Relaxed structures: Fm-3m CdF2(110) on F-43m CdTe(110)

3 cells of CdF2(110) on 2 of CdTe(110), with [1-1-2] along [001]; the film is strained by −0.9% and −0.9% in the plane and +1.2% along its normal. The learned potential PET-MAD placed the film on the substrate, for up to three pairs of terminations. DFT then relaxed up to 6 Å on each side of the interface, with the rest of the substrate held and the rest of the film rigid, and the same atoms of each slab alone.

The interface (50 Cd, 60 F and 20 Te atoms), relaxed in r2SCAN+rVV10:
130
Lattice="0 6.5269 0 -9.2304 0 0 0 0 56" pbc="T T F"
Te -4.618 5.041 7.546
Te -0.002 5.041 7.546
Cd -6.927 3.733 8.352
Cd -2.311 3.733 8.352
Cd -4.616 6.459 9.966
Cd -0.001 6.459 9.966
Te -6.926 1.579 10.094
Te -2.31 1.579 10.094
Cd -6.923 3.264 12.356
Cd -2.308 3.264 12.356
Te -4.615 4.895 12.356
Te 0 4.895 12.356
Cd -4.615 0 14.664
Cd 0 0 14.664
Te -6.923 1.632 14.664
Te -2.308 1.632 14.664
Cd -6.923 3.264 16.972
Cd -2.308 3.264 16.972
Te -4.615 4.895 16.972
Te 0 4.895 16.972
Cd -4.615 0 19.279
Cd 0 0 19.279
Te -6.923 1.632 19.279
Te -2.308 1.632 19.279
Cd -6.923 3.264 21.587
Cd -2.308 3.264 21.587
Te -4.615 4.895 21.587
Te 0 4.895 21.587
Cd -4.615 0 23.895
Cd 0 0 23.895
Te -6.923 1.632 23.895
Te -2.308 1.632 23.895
Te -4.559 4.755 26.054
Cd -6.982 3.346 26.179
Cd -2.219 3.158 26.252
Te -0.043 4.962 26.312
Cd -4.529 0.074 28.077
Te -6.867 1.575 28.389
Cd -0.141 0.346 28.459
Te -2.435 1.843 28.73
F -4.678 5.503 29.965
F -0.68 6.029 30.544
Cd -6.346 2.205 31.034
F -7.164 4.306 31.13
Cd -2.997 6.241 31.061
F -8.708 1.967 31.151
F -2.369 4.082 31.236
Cd -0.159 4.025 31.252
F -4.278 1.558 31.462
F -6.937 0.834 32.829
F -2.252 0.735 32.908
Cd -3.264 2.979 32.934
F -4.067 5.284 32.938
Cd -0.04 0.88 33.012
F -5.599 3.107 33.038
Cd -6.321 5.227 33.004
F -8.683 5.263 33.063
F -0.927 2.998 33.165
F -3.953 1.912 34.848
F -8.528 1.907 34.909
Cd -6.267 1.95 34.905
F -7.091 4.138 34.931
F -2.521 4.117 34.895
F -5.552 6.306 34.921
Cd -3.219 6.279 34.867
Cd -0.169 4.131 34.961
F -0.923 6.311 34.964
F -7.061 0.863 36.826
F -2.453 0.853 36.826
Cd -0.142 0.857 36.826
F -5.53 3.029 36.826
Cd -3.219 3.032 36.826
F -0.908 3.039 36.826
F -8.607 5.205 36.826
Cd -6.295 5.208 36.826
F -3.985 5.215 36.826
F -8.607 1.941 38.751
Cd -6.295 1.944 38.751
F -3.985 1.951 38.75
F -7.061 4.127 38.75
F -2.453 4.117 38.751
Cd -0.142 4.12 38.751
F -5.53 6.292 38.751
Cd -3.219 6.296 38.751
F -0.908 6.303 38.75
F -7.061 0.863 40.674
F -2.453 0.853 40.675
Cd -0.142 0.857 40.675
F -5.53 3.029 40.675
Cd -3.219 3.032 40.675
F -0.908 3.039 40.674
F -8.607 5.205 40.675
Cd -6.295 5.208 40.675
F -3.985 5.215 40.674
F -8.607 1.941 42.599
Cd -6.295 1.944 42.599
F -3.985 1.951 42.599
F -7.061 4.127 42.599
F -2.453 4.117 42.599
Cd -0.142 4.12 42.599
F -5.53 6.292 42.599
Cd -3.219 6.296 42.599
F -0.908 6.303 42.599
F -2.458 0.85 44.52
F -7.06 0.867 44.521
Cd -0.144 0.858 44.488
F -5.535 3.026 44.52
Cd -3.221 3.033 44.488
F -0.907 3.043 44.521
F -8.612 5.201 44.52
Cd -6.297 5.209 44.488
F -3.983 5.219 44.521
F -3.998 1.933 46.392
F -8.6 1.955 46.397
F -7.075 4.108 46.392
F -2.446 4.131 46.397
F -5.523 6.307 46.397
F -0.921 6.284 46.392
Cd -6.299 1.944 46.524
Cd -0.145 4.12 46.524
Cd -3.222 6.295 46.524
Cd -0.146 0.853 48.206
Cd -3.223 3.028 48.206
Cd -6.3 5.204 48.206
F -7.104 0.807 48.393
F -2.417 0.899 48.397
F -0.951 2.982 48.393
F -5.494 3.075 48.397
F -4.028 5.158 48.393
F -8.571 5.251 48.397

The strained slab of Fm-3m CdF2(110) alone (30 Cd and 60 F atoms), relaxed in r2SCAN+rVV10:
90
Lattice="0 6.5269 0 -9.2304 0 0 0 0 30.72" pbc="T T F"
F -4.028 1.887 6.693
F -8.576 1.982 6.693
F -7.106 4.062 6.692
F -2.422 4.158 6.694
F -0.952 6.238 6.693
F -5.498 6.334 6.692
Cd -6.302 1.935 6.873
Cd -0.149 4.111 6.873
Cd -3.225 6.286 6.874
Cd -0.148 0.847 8.566
Cd -3.225 3.023 8.566
Cd -6.301 5.198 8.565
F -7.078 0.837 8.676
F -2.448 0.858 8.677
F -5.526 3.033 8.676
F -0.924 3.012 8.676
F -8.602 5.209 8.676
F -4.002 5.188 8.676
F -8.615 1.926 10.548
F -3.989 1.942 10.548
F -7.064 4.119 10.547
F -2.461 4.102 10.549
F -5.539 6.277 10.547
F -0.912 6.294 10.548
Cd -6.301 1.935 10.585
Cd -0.147 4.11 10.585
Cd -3.225 6.286 10.585
F -2.458 0.843 12.472
Cd -0.147 0.846 12.473
F -7.067 0.853 12.472
F -5.535 3.019 12.472
Cd -3.224 3.022 12.473
F -0.913 3.029 12.472
F -8.612 5.194 12.472
Cd -6.301 5.197 12.473
F -3.99 5.204 12.472
F -8.612 1.931 14.397
Cd -6.301 1.934 14.397
F -3.99 1.941 14.396
F -7.067 4.117 14.396
F -2.458 4.106 14.397
Cd -0.147 4.109 14.397
F -5.535 6.282 14.397
Cd -3.224 6.285 14.397
F -0.913 6.292 14.396
F -2.458 0.843 16.321
Cd -0.147 0.846 16.321
F -7.067 0.853 16.321
F -5.535 3.019 16.321
Cd -3.224 3.022 16.321
F -0.913 3.029 16.321
F -8.612 5.194 16.321
Cd -6.301 5.197 16.321
F -3.99 5.204 16.321
F -8.612 1.931 18.245
Cd -6.301 1.934 18.245
F -3.99 1.941 18.245
F -7.067 4.117 18.245
F -2.458 4.106 18.245
Cd -0.147 4.109 18.245
F -5.535 6.282 18.245
Cd -3.224 6.285 18.245
F -0.913 6.292 18.245
Cd -0.149 0.847 20.134
Cd -3.226 3.023 20.134
Cd -6.303 5.199 20.134
F -2.463 0.84 20.166
F -7.066 0.857 20.167
F -5.54 3.015 20.166
F -0.912 3.033 20.167
F -8.617 5.191 20.166
F -3.989 5.208 20.167
F -8.605 1.945 22.043
F -4.004 1.922 22.038
F -7.08 4.098 22.038
F -2.451 4.121 22.043
F -5.528 6.296 22.043
F -0.927 6.274 22.038
Cd -6.304 1.934 22.17
Cd -0.15 4.109 22.17
Cd -3.227 6.285 22.17
Cd -0.151 0.842 23.852
Cd -3.228 3.018 23.852
Cd -6.305 5.194 23.852
F -7.11 0.796 24.039
F -2.423 0.889 24.043
F -0.956 2.972 24.039
F -5.5 3.064 24.043
F -4.033 5.148 24.039
F -8.576 5.24 24.043
